Relaxed point defects in ZrO2 (P21/c)

Each is one defect in a periodic cell, named by the atoms that it adds and removes. Nearby atoms may have rearranged, and its site needn't be the most stable one. Unless it was free, the lattice is the bulk crystal's, which may come from another functional.

One interstitial F atom (FO48Zr24, atomic moments summing to 0.9 μB), relaxed in HSE06:
73
Lattice="6.0163 -5.2254 -5.2712 6.0163 5.2254 -5.2712 3.4307 0 10.5131" pbc="T T T"
O 8.49 0.788 -7.117
Zr 10.248 -0.228 -6.818
Zr 7.33 -2.807 -6.373
Zr 7.362 2.366 -6.42
O 9.091 -1.768 -6.108
O 10.957 1.266 -5.418
O 11.387 -1.259 -5.157
O 6.226 -1.249 -5.172
O 6.298 3.964 -5.155
O 8.132 1.697 -4.543
O 7.996 -3.348 -4.418
Zr 9.845 2.798 -4.273
Zr 9.813 -2.382 -4.176
Zr 6.908 0.23 -3.754
Zr 12.09 0.219 -3.768
O 8.662 -0.839 -3.472
O 8.354 3.904 -3.038
O 5.376 -3.892 -2.782
O 5.349 1.346 -2.763
O 10.531 1.374 -2.813
O 5.822 -1.336 -2.535
O 10.974 -1.326 -2.533
O 5.78 3.892 -2.517
O 7.742 -4.32 -1.903
O 7.696 0.924 -1.872
O 12.836 0.896 -1.855
O 2.491 0.862 -1.795
Zr 9.402 -0.195 -1.569
Zr 14.571 -0.211 -1.561
Zr 4.209 -0.233 -1.486
Zr 6.513 -2.82 -1.145
Zr 6.484 2.402 -1.124
O 3.181 -1.976 -1.026
O 8.232 -1.715 -0.841
O 8.178 3.57 -0.771
O 10.08 1.293 -0.173
O 4.974 1.301 -0.149
O 5.463 -1.306 0.078
O 10.541 -1.256 0.09
O 7.279 -3.52 0.749
F 3.204 -0.285 0.653
O 7.27 1.722 0.78
O 12.385 1.764 0.784
Zr 8.967 -2.378 1.076
Zr 8.972 2.834 1.089
Zr 6.04 0.225 1.497
Zr 11.224 0.213 1.483
Zr 0.91 0.25 1.523
O 7.757 -0.89 1.808
O 12.949 -0.865 1.763
O 7.785 4.337 1.823
O 9.639 -3.871 2.488
O 9.639 1.346 2.47
O 4.478 1.364 2.504
O 4.904 -1.3 2.71
O 10.091 -1.339 2.716
O 10.117 3.883 2.719
O 6.803 0.895 3.411
Zr 8.526 -0.208 3.701
Zr 3.435 -0.191 3.789
Zr 5.631 -2.818 4.123
Zr 5.644 2.421 4.145
O 7.34 -1.717 4.435
O 7.375 3.501 4.434
O 9.193 -3.954 5.118
O 4.08 1.291 5.147
O 9.204 1.278 5.112
O 4.529 -1.248 5.368
O 6.386 1.764 6.062
Zr 8.098 -2.369 6.348
Zr 8.129 2.837 6.34
Zr 5.216 0.241 6.792
O 6.943 -0.827 7.054

One interstitial F atom (FO48Zr24, charge -1), loosely relaxed in HSE06:
73
Lattice="6.0163 -5.2254 -5.2712 6.0163 5.2254 -5.2712 3.4307 0 10.5131" pbc="T T T"
O 8.489 0.778 -7.117
Zr 10.259 -0.217 -6.81
Zr 7.332 -2.814 -6.371
Zr 7.367 2.356 -6.421
O 9.085 -1.756 -6.101
O 10.957 1.268 -5.421
O 6.229 -1.25 -5.169
O 6.291 3.949 -5.155
O 11.387 -1.24 -5.146
O 8.118 1.699 -4.547
O 8.002 -3.345 -4.414
Zr 9.822 -2.38 -4.187
Zr 9.761 2.911 -4.228
Zr 6.909 0.231 -3.76
Zr 12.066 0.246 -3.761
O 8.662 -0.839 -3.469
O 8.368 3.94 -3.075
O 5.39 -3.905 -2.781
O 5.358 1.34 -2.782
O 10.518 1.397 -2.806
O 5.826 -1.339 -2.536
O 10.965 -1.324 -2.526
O 5.76 3.888 -2.509
O 7.743 -4.305 -1.885
O 7.712 0.94 -1.878
O 2.509 0.901 -1.844
O 12.828 0.91 -1.844
Zr 9.4 -0.197 -1.564
Zr 4.221 -0.207 -1.5
Zr 14.557 -0.21 -1.543
Zr 6.482 -2.824 -1.136
Zr 6.538 2.437 -1.133
O 3.177 -1.984 -1.035
O 8.219 -1.706 -0.834
O 8.148 3.621 -0.61
O 5.033 1.349 -0.179
O 10.083 1.284 -0.163
O 5.465 -1.292 0.086
O 10.538 -1.267 0.092
F 3.268 -0.172 0.44
O 7.282 -3.528 0.752
O 7.303 1.696 0.786
O 12.394 1.751 0.793
Zr 8.965 -2.388 1.07
Zr 8.962 2.856 1.13
Zr 0.997 0.192 1.542
Zr 6.051 0.236 1.479
Zr 11.221 0.208 1.485
O 7.758 -0.905 1.815
O 12.935 -0.879 1.769
O 7.75 4.328 1.888
O 9.634 -3.882 2.478
O 9.645 1.334 2.484
O 4.486 1.363 2.477
O 4.919 -1.289 2.72
O 10.091 -1.35 2.718
O 10.116 3.891 2.733
O 6.815 0.9 3.403
Zr 8.525 -0.218 3.703
Zr 3.374 -0.261 3.764
Zr 5.624 -2.815 4.133
Zr 5.63 2.4 4.136
O 7.34 -1.719 4.445
O 7.357 3.506 4.452
O 9.201 -3.952 5.107
O 4.075 1.275 5.128
O 9.196 1.268 5.109
O 4.535 -1.271 5.375
O 6.388 1.748 6.042
Zr 8.123 2.839 6.343
Zr 8.114 -2.39 6.356
Zr 5.214 0.238 6.772
O 6.939 -0.84 7.052

One interstitial Co atom (CoO48Zr24, charge +3, atomic moments summing to 2 μB), loosely relaxed in r2SCAN:
73
Lattice="6.0163 -5.2254 -5.2712 6.0163 5.2254 -5.2712 3.4307 0 10.5131" pbc="T T T"
O 8.516 0.915 -7.066
Zr 10.188 -0.223 -6.75
O 9.049 -1.771 -6.067
O 10.926 1.268 -5.357
O 6.279 -1.269 -5.197
O 11.415 -1.28 -5.161
O 6.269 3.989 -5.135
O 8.14 -3.644 -4.483
O 8.156 1.777 -4.482
Zr 9.918 -2.378 -4.16
Zr 9.929 2.739 -4.155
Zr 7.016 0.223 -3.805
Zr 12.116 0.196 -3.739
Zr 6.644 -5.014 -3.586
O 8.693 -0.905 -3.488
O 5.41 1.343 -2.794
O 5.239 -3.838 -2.677
O 10.522 1.32 -2.748
O 5.951 -1.393 -2.611
O 11.013 -1.359 -2.531
O 5.777 3.881 -2.49
O 7.647 -4.387 -1.845
O 7.675 0.834 -1.841
O 12.849 0.875 -1.83
Zr 4.547 -0.214 -1.705
O 2.572 0.812 -1.657
Zr 14.554 -0.215 -1.552
Zr 9.423 -0.234 -1.531
Zr 6.532 -2.843 -1.08
Zr 6.542 2.397 -1.115
O 8.257 3.475 -0.91
O 8.259 -1.772 -0.838
O 3.048 -1.567 -0.787
O 4.897 1.23 -0.14
O 10.066 1.268 -0.136
Co 2.608 0.012 0.005
O 5.431 -1.292 0.051
O 10.568 -1.269 0.098
O 7.264 -3.5 0.808
O 7.231 1.762 0.789
O 12.383 1.762 0.791
Zr 8.992 -2.394 1.085
Zr 8.985 2.823 1.072
Zr 6.081 0.21 1.511
Zr 11.212 0.233 1.492
O 2.607 -0.804 1.648
O 7.79 -0.874 1.786
O 12.955 -0.842 1.807
O 7.828 4.353 1.797
O 9.705 -3.878 2.526
O 4.471 1.337 2.501
O 9.623 1.357 2.491
O 4.914 -1.348 2.703
O 10.115 -1.322 2.709
O 10.148 3.888 2.736
O 6.793 0.87 3.431
Zr 3.414 -0.174 3.732
Zr 8.522 -0.199 3.699
Zr 5.628 -2.834 4.147
Zr 10.713 -2.742 4.114
Zr 10.72 2.384 4.124
Zr 5.633 2.399 4.159
O 7.354 -1.726 4.423
O 7.38 3.465 4.441
O 4.058 1.254 5.142
O 9.225 1.278 5.118
O 9.195 -3.938 5.176
O 4.543 -1.257 5.362
O 6.36 1.738 6.136
Zr 8.092 -2.386 6.307
Zr 8.071 2.825 6.344
Zr 5.185 0.169 6.774
O 6.968 -0.85 7.081

One interstitial Co atom (CoO48Zr24, charge +1, atomic moments summing to 2 μB), loosely relaxed in r2SCAN:
73
Lattice="6.0163 -5.2254 -5.2712 6.0163 5.2254 -5.2712 3.4307 0 10.5131" pbc="T T T"
O 8.495 0.845 -7.073
Zr 10.214 -0.226 -6.764
Zr 7.312 -2.813 -6.378
Zr 7.329 2.373 -6.399
O 9.063 -1.766 -6.083
O 10.913 1.262 -5.363
O 6.266 -1.27 -5.193
O 11.402 -1.273 -5.155
O 6.257 3.965 -5.148
O 8.115 1.756 -4.479
O 8.081 -3.511 -4.43
Zr 9.848 -2.386 -4.164
Zr 9.862 2.805 -4.18
Zr 6.963 0.219 -3.791
Zr 12.078 0.21 -3.744
Zr 6.747 -5.015 -3.604
O 8.678 -0.862 -3.484
O 5.38 1.345 -2.792
O 10.495 1.343 -2.758
O 5.255 -3.849 -2.694
O 5.904 -1.377 -2.588
O 10.983 -1.353 -2.532
O 5.782 3.877 -2.494
O 7.632 -4.375 -1.788
O 2.568 0.881 -1.827
O 7.66 0.853 -1.833
O 12.817 0.857 -1.82
Zr 4.413 -0.209 -1.674
Zr 14.55 -0.22 -1.551
Zr 9.402 -0.222 -1.539
Zr 6.487 -2.829 -1.085
Zr 6.509 2.394 -1.105
O 3.09 -1.742 -0.873
O 8.233 -1.76 -0.84
O 8.227 3.48 -0.84
O 4.916 1.259 -0.143
O 10.056 1.265 -0.138
Co 2.55 -0.026 -0.018
O 5.418 -1.274 0.068
O 10.553 -1.271 0.092
O 7.232 -3.477 0.827
O 7.237 1.751 0.805
O 12.371 1.759 0.801
Zr 8.975 -2.398 1.085
Zr 8.977 2.832 1.085
Zr 6.062 0.215 1.505
Zr 11.207 0.214 1.493
O 2.572 -0.892 1.811
O 7.791 -0.865 1.778
O 12.954 -0.855 1.784
O 7.801 4.357 1.8
O 9.649 -3.888 2.516
O 4.459 1.333 2.495
O 9.626 1.346 2.487
O 4.942 -1.344 2.711
O 10.113 -1.35 2.712
O 10.137 3.886 2.73
O 6.792 0.862 3.428
Zr 3.386 -0.212 3.726
Zr 8.53 -0.218 3.699
Zr 5.616 -2.832 4.141
Zr 5.618 2.39 4.141
O 7.36 -1.755 4.4
O 7.362 3.467 4.42
O 4.039 1.261 5.137
O 9.205 1.265 5.111
O 9.17 -3.955 5.163
O 4.538 -1.265 5.358
O 6.365 1.747 6.07
Zr 8.101 -2.398 6.315
Zr 8.087 2.826 6.33
Zr 5.192 0.208 6.768
O 6.964 -0.845 7.011

One interstitial Co atom (CoO48Zr24, charge -1), loosely relaxed in r2SCAN:
73
Lattice="6.0163 -5.2254 -5.2712 6.0163 5.2254 -5.2712 3.4307 0 10.5131" pbc="T T T"
O 8.532 0.888 -7.118
Zr 10.246 -0.258 -6.787
Zr 7.368 -2.863 -6.374
Zr 7.358 2.405 -6.385
O 9.174 -1.93 -6.235
O 10.861 1.259 -5.339
O 11.62 -1.355 -5.237
O 6.261 -1.292 -5.165
O 6.279 3.964 -5.174
O 8.112 -3.473 -4.469
Co 9.412 0.365 -4.402
O 8.059 1.844 -4.394
Zr 9.914 -2.335 -4.26
Zr 6.892 0.197 -3.74
Zr 12.025 0.172 -3.739
O 8.568 -0.993 -3.417
O 5.35 -3.882 -2.724
O 5.325 1.342 -2.749
O 10.531 1.424 -2.678
O 5.863 3.867 -2.57
O 5.823 -1.357 -2.513
O 11.015 -1.343 -2.488
O 7.681 -4.35 -1.815
O 2.489 0.788 -1.804
O 7.696 0.827 -1.837
O 12.845 0.863 -1.827
Zr 14.559 -0.228 -1.564
Zr 4.263 -0.221 -1.529
Zr 9.428 -0.236 -1.522
Zr 6.522 2.387 -1.151
Zr 6.492 -2.844 -1.084
O 8.298 3.444 -0.881
O 3.104 -1.763 -0.823
O 8.221 -1.756 -0.82
O 4.95 1.242 -0.128
O 10.085 1.242 -0.105
O 5.436 -1.263 0.109
O 10.548 -1.293 0.11
O 7.226 -3.497 0.803
O 7.289 1.709 0.779
O 12.406 1.742 0.8
Zr 8.962 -2.41 1.096
Zr 3.85 -2.308 1.135
Zr 8.985 2.825 1.077
Zr 0.911 0.242 1.526
Zr 6.079 0.24 1.52
Zr 11.217 0.211 1.509
O 7.805 -0.882 1.806
O 12.95 -0.874 1.765
O 2.663 -0.8 1.803
O 7.801 4.318 1.802
O 9.64 -3.891 2.499
O 9.637 1.34 2.499
O 4.521 1.377 2.506
O 10.137 -1.354 2.732
O 10.139 3.865 2.721
O 4.996 -1.295 2.751
O 6.84 0.876 3.44
Zr 3.405 -0.197 3.727
Zr 8.567 -0.226 3.718
Zr 5.649 -2.825 4.165
Zr 5.639 2.384 4.155
O 7.382 -1.747 4.426
O 7.376 3.471 4.432
O 9.196 -3.97 5.138
O 4.058 1.262 5.145
O 9.214 1.263 5.115
O 4.561 -1.271 5.373
O 6.39 1.733 6.081
Zr 8.135 2.842 6.349
Zr 8.128 -2.411 6.357
Zr 5.212 0.207 6.781
O 6.952 -0.874 7.045

One interstitial Co atom (CoO48Zr24, atomic moments summing to 1.1 μB), loosely relaxed in r2SCAN:
73
Lattice="6.0163 -5.2254 -5.2712 6.0163 5.2254 -5.2712 3.4307 0 10.5131" pbc="T T T"
O 8.548 0.836 -7.032
Zr 10.327 -0.269 -6.835
Zr 7.369 -2.847 -6.367
Zr 7.356 2.398 -6.386
O 9.145 -1.822 -6.162
O 10.889 1.26 -5.386
O 6.256 -1.274 -5.154
O 11.602 -1.349 -5.245
O 6.28 3.968 -5.186
O 8.122 -3.474 -4.47
Co 9.442 0.403 -4.376
O 8.031 1.837 -4.373
Zr 9.91 -2.356 -4.232
Zr 12.068 0.164 -3.758
Zr 6.838 0.202 -3.706
O 8.552 -0.985 -3.422
O 10.452 1.341 -2.79
O 5.357 -3.886 -2.747
O 5.316 1.345 -2.741
O 5.88 3.858 -2.584
O 5.813 -1.356 -2.509
O 10.993 -1.348 -2.501
O 7.678 -4.358 -1.816
O 2.506 0.834 -1.808
O 7.679 0.809 -1.821
O 12.82 0.862 -1.84
Zr 14.57 -0.225 -1.566
Zr 9.412 -0.255 -1.498
Zr 4.255 -0.21 -1.526
Zr 6.5 -2.843 -1.096
Zr 6.535 2.381 -1.143
O 8.298 3.442 -0.878
O 3.089 -1.754 -0.819
O 8.227 -1.767 -0.815
O 10.094 1.242 -0.132
O 4.945 1.256 -0.122
O 5.43 -1.252 0.105
O 10.55 -1.287 0.122
O 7.228 -3.497 0.804
O 7.295 1.71 0.783
O 12.393 1.742 0.816
Zr 8.97 -2.417 1.106
Zr 3.844 -2.277 1.112
Zr 9.003 2.822 1.075
Zr 0.921 0.246 1.511
Zr 6.09 0.24 1.52
Zr 11.226 0.198 1.525
O 7.806 -0.887 1.81
O 12.967 -0.872 1.774
O 2.672 -0.792 1.798
O 7.812 4.318 1.799
O 9.64 -3.894 2.502
O 9.661 1.335 2.499
O 4.522 1.359 2.51
O 10.137 -1.356 2.739
O 4.99 -1.337 2.745
O 10.143 3.868 2.721
O 6.841 0.875 3.438
Zr 3.409 -0.199 3.733
Zr 8.558 -0.232 3.722
Zr 5.644 -2.838 4.152
Zr 5.642 2.382 4.155
O 7.366 -1.754 4.433
O 7.371 3.484 4.428
O 9.201 -3.959 5.131
O 4.059 1.263 5.147
O 9.207 1.266 5.121
O 4.565 -1.271 5.37
O 6.393 1.74 6.074
Zr 8.137 2.835 6.328
Zr 8.114 -2.405 6.354
Zr 5.215 0.212 6.778
O 6.949 -0.867 7.054

One interstitial Co atom (CoO48Zr24, charge +2, atomic moments summing to 1 μB), loosely relaxed in r2SCAN:
73
Lattice="6.0163 -5.2254 -5.2712 6.0163 5.2254 -5.2712 3.4307 0 10.5131" pbc="T T T"
O 8.52 0.896 -7.069
Zr 10.211 -0.22 -6.758
Zr 7.306 -2.781 -6.386
Zr 7.312 2.38 -6.385
O 9.064 -1.763 -6.078
O 10.924 1.273 -5.361
O 6.28 -1.274 -5.191
O 11.417 -1.271 -5.159
O 6.26 3.971 -5.141
O 8.133 -3.597 -4.477
O 8.142 1.763 -4.473
Zr 9.894 -2.381 -4.167
Zr 9.9 2.781 -4.167
Zr 6.994 0.219 -3.795
Zr 12.101 0.208 -3.742
Zr 6.705 -5.019 -3.605
O 8.686 -0.895 -3.484
O 5.399 1.344 -2.788
O 10.512 1.332 -2.753
O 5.26 -3.844 -2.689
O 5.93 -1.384 -2.593
O 11.005 -1.355 -2.531
O 5.789 3.879 -2.494
O 7.642 -4.384 -1.814
O 7.673 0.84 -1.836
O 12.836 0.866 -1.824
Zr 4.485 -0.208 -1.677
O 2.571 0.82 -1.711
Zr 14.553 -0.218 -1.551
Zr 9.421 -0.229 -1.535
Zr 6.518 -2.835 -1.082
Zr 6.538 2.399 -1.112
O 8.26 3.476 -0.888
O 8.255 -1.767 -0.837
O 3.055 -1.627 -0.803
O 4.926 1.252 -0.14
O 10.068 1.267 -0.136
Co 2.588 0.002 -0.005
O 5.431 -1.279 0.061
O 10.568 -1.268 0.097
O 7.255 -3.484 0.821
O 7.245 1.76 0.797
O 12.383 1.763 0.795
Zr 8.993 -2.396 1.087
Zr 8.989 2.829 1.077
Zr 6.083 0.216 1.511
Zr 11.215 0.228 1.495
O 2.604 -0.819 1.7
O 7.8 -0.868 1.784
O 12.961 -0.844 1.798
O 7.82 4.358 1.796
O 9.688 -3.882 2.524
O 4.476 1.339 2.499
O 9.631 1.354 2.491
O 4.932 -1.344 2.707
O 10.123 -1.333 2.713
O 10.144 3.885 2.733
O 6.799 0.867 3.434
Zr 3.406 -0.184 3.724
Zr 8.534 -0.209 3.702
Zr 5.626 -2.831 4.144
Zr 5.63 2.394 4.154
O 7.364 -1.742 4.411
O 7.373 3.465 4.435
O 4.052 1.256 5.139
O 9.219 1.27 5.118
O 9.19 -3.949 5.169
O 4.551 -1.258 5.364
O 6.361 1.746 6.117
Zr 8.103 -2.393 6.313
Zr 8.081 2.825 6.343
Zr 5.197 0.182 6.778
O 6.977 -0.845 7.047

One interstitial Co atom (CoO48Zr24, charge +4, atomic moments summing to 2.9 μB), loosely relaxed in r2SCAN:
73
Lattice="6.0163 -5.2254 -5.2712 6.0163 5.2254 -5.2712 3.4307 0 10.5131" pbc="T T T"
O 8.508 0.897 -7.048
Zr 10.182 -0.239 -6.748
O 9.047 -1.81 -6.079
O 10.939 1.249 -5.357
O 6.266 -1.25 -5.196
O 11.405 -1.299 -5.164
O 6.322 4.026 -5.155
O 8.119 -3.649 -4.474
O 8.158 1.811 -4.474
Zr 9.959 2.705 -4.169
Zr 9.916 -2.384 -4.148
Zr 7.023 0.239 -3.806
Zr 12.123 0.18 -3.74
Zr 6.595 -4.983 -3.582
O 8.698 -0.895 -3.505
O 5.403 1.342 -2.782
O 10.532 1.311 -2.75
O 5.219 -3.828 -2.665
O 5.972 -1.401 -2.618
O 11.015 -1.359 -2.529
O 5.786 3.882 -2.499
O 7.653 -4.399 -1.876
O 7.67 0.83 -1.843
O 12.859 0.883 -1.836
Zr 4.597 -0.246 -1.703
Zr 14.561 -0.208 -1.559
O 2.522 0.776 -1.591
Zr 9.424 -0.232 -1.531
Zr 6.549 -2.854 -1.074
Zr 6.544 2.401 -1.112
O 8.251 3.48 -0.924
O 8.269 -1.779 -0.839
O 3.071 -1.572 -0.805
O 4.857 1.194 -0.124
O 10.064 1.268 -0.142
O 5.451 -1.312 0.047
Co 2.594 0.005 -0.005
O 10.572 -1.269 0.103
O 7.285 -3.524 0.794
O 7.214 1.757 0.782
O 12.369 1.775 0.798
Zr 8.992 -2.389 1.089
Zr 8.979 2.811 1.066
Zr 6.075 0.205 1.52
Zr 11.212 0.231 1.492
O 2.653 -0.773 1.58
O 7.777 -0.884 1.795
O 12.963 -0.834 1.805
O 7.833 4.345 1.8
O 9.735 -3.88 2.534
O 4.461 1.337 2.513
O 9.62 1.359 2.49
O 4.885 -1.346 2.697
O 10.103 -1.311 2.711
O 10.159 3.888 2.72
O 6.786 0.878 3.431
Zr 8.513 -0.182 3.7
Zr 3.425 -0.162 3.754
Zr 5.627 -2.838 4.142
Zr 10.677 -2.705 4.129
Zr 10.72 2.385 4.109
Zr 5.64 2.413 4.165
O 7.334 -1.704 4.437
O 7.402 3.467 4.449
O 4.068 1.255 5.149
O 9.231 1.297 5.124
O 9.171 -3.916 5.183
O 4.535 -1.257 5.354
O 6.369 1.742 6.153
Zr 8.072 -2.375 6.305
Zr 8.075 2.824 6.344
Zr 5.178 0.161 6.748
O 6.966 -0.831 7.108

One interstitial Co atom (CoO48Zr24, charge +4, atomic moments summing to 2.9 μB), loosely relaxed in HSE06:
73
Lattice="6.0163 -5.2254 -5.2712 6.0163 5.2254 -5.2712 3.4307 0 10.5131" pbc="T T T"
O 8.508 0.904 -7.061
Zr 10.169 -0.242 -6.748
O 9.036 -1.799 -6.064
O 10.949 1.243 -5.353
O 11.39 -1.309 -5.155
O 6.256 -1.244 -5.2
O 6.33 4.043 -5.157
O 8.113 -3.662 -4.48
O 8.169 1.799 -4.49
Zr 9.964 2.699 -4.183
Zr 9.908 -2.39 -4.144
Zr 7.036 0.242 -3.806
Zr 12.127 0.173 -3.733
Zr 6.587 -4.978 -3.576
O 8.698 -0.901 -3.494
O 5.412 1.337 -2.783
O 10.542 1.31 -2.757
O 5.222 -3.83 -2.666
O 5.97 -1.399 -2.617
O 11.005 -1.361 -2.522
O 5.777 3.887 -2.498
O 7.652 -4.396 -1.884
O 7.674 0.838 -1.853
O 12.864 0.887 -1.847
Zr 4.605 -0.251 -1.71
Zr 14.563 -0.203 -1.56
O 2.519 0.765 -1.563
Zr 9.419 -0.23 -1.532
Zr 6.558 -2.857 -1.066
Zr 6.548 2.403 -1.107
O 8.244 3.491 -0.914
O 8.268 -1.772 -0.824
O 3.077 -1.559 -0.799
O 4.848 1.176 -0.122
O 10.072 1.269 -0.146
O 5.458 -1.325 0.047
Co 2.595 0.005 -0.004
O 10.564 -1.27 0.107
O 7.291 -3.532 0.79
O 7.215 1.747 0.769
O 12.37 1.769 0.782
Zr 8.99 -2.387 1.09
Zr 8.973 2.81 1.062
Zr 6.072 0.2 1.521
Zr 11.216 0.23 1.492
O 2.655 -0.764 1.553
O 7.771 -0.888 1.806
O 12.96 -0.84 1.814
O 7.828 4.334 1.814
O 9.75 -3.873 2.536
O 4.47 1.335 2.513
O 9.629 1.361 2.482
O 4.871 -1.353 2.696
O 10.093 -1.311 2.716
O 10.149 3.89 2.72
O 6.791 0.889 3.418
Zr 3.423 -0.159 3.749
Zr 8.508 -0.175 3.693
Zr 5.629 -2.84 4.141
Zr 10.673 -2.7 4.143
Zr 10.727 2.391 4.105
Zr 5.645 2.414 4.171
O 7.329 -1.696 4.44
O 7.401 3.477 4.463
O 4.079 1.252 5.147
O 9.245 1.307 5.114
O 9.163 -3.904 5.183
O 4.524 -1.254 5.358
O 6.376 1.731 6.146
Zr 8.063 -2.373 6.296
Zr 8.072 2.822 6.339
Zr 5.18 0.158 6.754
O 6.968 -0.835 7.115

One interstitial Co atom (CoO48Zr24, charge +3, atomic moments summing to 2 μB), loosely relaxed in HSE06:
73
Lattice="6.0163 -5.2254 -5.2712 6.0163 5.2254 -5.2712 3.4307 0 10.5131" pbc="T T T"
O 8.52 0.915 -7.078
Zr 10.186 -0.225 -6.75
O 9.041 -1.763 -6.053
O 10.932 1.266 -5.359
O 6.272 -1.268 -5.195
O 11.402 -1.285 -5.152
O 6.273 3.99 -5.136
O 8.138 -3.652 -4.489
O 8.165 1.768 -4.496
Zr 9.911 -2.38 -4.156
Zr 9.931 2.741 -4.164
Zr 7.022 0.224 -3.806
Zr 12.114 0.196 -3.735
Zr 6.646 -5.02 -3.581
O 8.688 -0.909 -3.476
O 5.418 1.339 -2.796
O 10.528 1.322 -2.753
O 5.252 -3.841 -2.682
O 5.94 -1.388 -2.606
O 11.003 -1.358 -2.525
O 5.773 3.884 -2.484
O 7.645 -4.38 -1.851
O 7.678 0.842 -1.852
O 12.853 0.878 -1.839
Zr 4.543 -0.213 -1.709
O 2.572 0.812 -1.657
Zr 9.421 -0.231 -1.532
Zr 14.556 -0.211 -1.548
Zr 6.532 -2.842 -1.068
Zr 6.544 2.4 -1.109
O 8.252 3.487 -0.897
O 8.253 -1.765 -0.826
O 3.05 -1.563 -0.784
O 4.9 1.227 -0.144
O 10.074 1.269 -0.14
O 5.427 -1.292 0.05
Co 2.605 0.009 0.001
O 10.56 -1.27 0.101
O 7.269 -3.505 0.803
O 7.232 1.755 0.779
O 12.386 1.757 0.78
Zr 8.991 -2.393 1.083
Zr 8.981 2.821 1.069
Zr 6.078 0.208 1.513
Zr 11.212 0.231 1.492
O 2.608 -0.806 1.646
O 7.784 -0.879 1.796
O 12.951 -0.847 1.816
O 7.823 4.348 1.811
O 9.714 -3.875 2.525
O 4.479 1.336 2.496
O 9.631 1.358 2.484
O 4.906 -1.352 2.707
O 10.107 -1.324 2.715
O 10.139 3.889 2.737
O 6.798 0.876 3.42
Zr 3.414 -0.173 3.724
Zr 8.522 -0.196 3.694
Zr 5.628 -2.835 4.148
Zr 10.71 -2.744 4.122
Zr 10.726 2.381 4.12
Zr 5.633 2.398 4.16
O 7.349 -1.721 4.428
O 7.377 3.469 4.451
O 4.065 1.252 5.138
O 9.236 1.282 5.112
O 9.198 -3.935 5.179
O 4.535 -1.256 5.369
O 6.371 1.734 6.125
Zr 8.09 -2.388 6.297
Zr 8.075 2.829 6.341
Zr 5.188 0.174 6.779
O 6.97 -0.854 7.083

One interstitial Co atom (CoO48Zr24, charge +2, atomic moments summing to 1 μB), loosely relaxed in HSE06:
73
Lattice="6.0163 -5.2254 -5.2712 6.0163 5.2254 -5.2712 3.4307 0 10.5131" pbc="T T T"
O 8.524 0.899 -7.081
Zr 10.209 -0.222 -6.761
Zr 7.305 -2.781 -6.379
Zr 7.318 2.383 -6.388
O 9.056 -1.756 -6.066
O 10.932 1.271 -5.365
O 6.272 -1.272 -5.188
O 11.404 -1.275 -5.152
O 6.259 3.973 -5.138
O 8.129 -3.599 -4.481
O 8.149 1.755 -4.486
Zr 9.887 -2.384 -4.164
Zr 9.901 2.78 -4.174
Zr 6.996 0.22 -3.792
Zr 12.102 0.206 -3.738
Zr 6.706 -5.021 -3.603
O 8.682 -0.899 -3.474
O 5.404 1.341 -2.793
O 10.52 1.334 -2.758
O 5.272 -3.847 -2.694
O 5.919 -1.381 -2.589
O 10.995 -1.355 -2.527
O 5.786 3.883 -2.489
O 7.644 -4.377 -1.824
O 7.679 0.849 -1.846
O 12.842 0.87 -1.834
Zr 4.484 -0.207 -1.68
O 2.57 0.822 -1.712
Zr 9.419 -0.226 -1.536
Zr 14.555 -0.216 -1.549
Zr 6.519 -2.833 -1.075
Zr 6.535 2.396 -1.107
O 8.252 3.484 -0.875
O 8.25 -1.76 -0.827
O 3.059 -1.626 -0.798
O 4.928 1.25 -0.144
O 10.076 1.269 -0.139
Co 2.588 0.001 -0.004
O 5.425 -1.281 0.062
O 10.559 -1.27 0.1
O 7.259 -3.49 0.812
O 7.248 1.756 0.788
O 12.388 1.757 0.785
Zr 8.991 -2.394 1.085
Zr 8.989 2.829 1.077
Zr 6.08 0.215 1.509
Zr 11.216 0.225 1.495
O 2.604 -0.822 1.702
O 7.793 -0.871 1.793
O 12.956 -0.852 1.807
O 7.816 4.353 1.808
O 9.696 -3.879 2.521
O 4.484 1.338 2.496
O 9.641 1.353 2.486
O 4.924 -1.347 2.71
O 10.115 -1.335 2.719
O 10.135 3.887 2.737
O 6.804 0.872 3.423
Zr 3.405 -0.184 3.718
Zr 8.533 -0.208 3.698
Zr 5.629 -2.833 4.146
Zr 5.631 2.396 4.155
O 7.36 -1.736 4.418
O 7.371 3.469 4.443
O 4.062 1.256 5.136
O 9.232 1.273 5.111
O 9.195 -3.946 5.169
O 4.542 -1.257 5.368
O 6.369 1.739 6.106
Zr 8.101 -2.394 6.306
Zr 8.084 2.828 6.339
Zr 5.199 0.183 6.785
O 6.975 -0.852 7.056
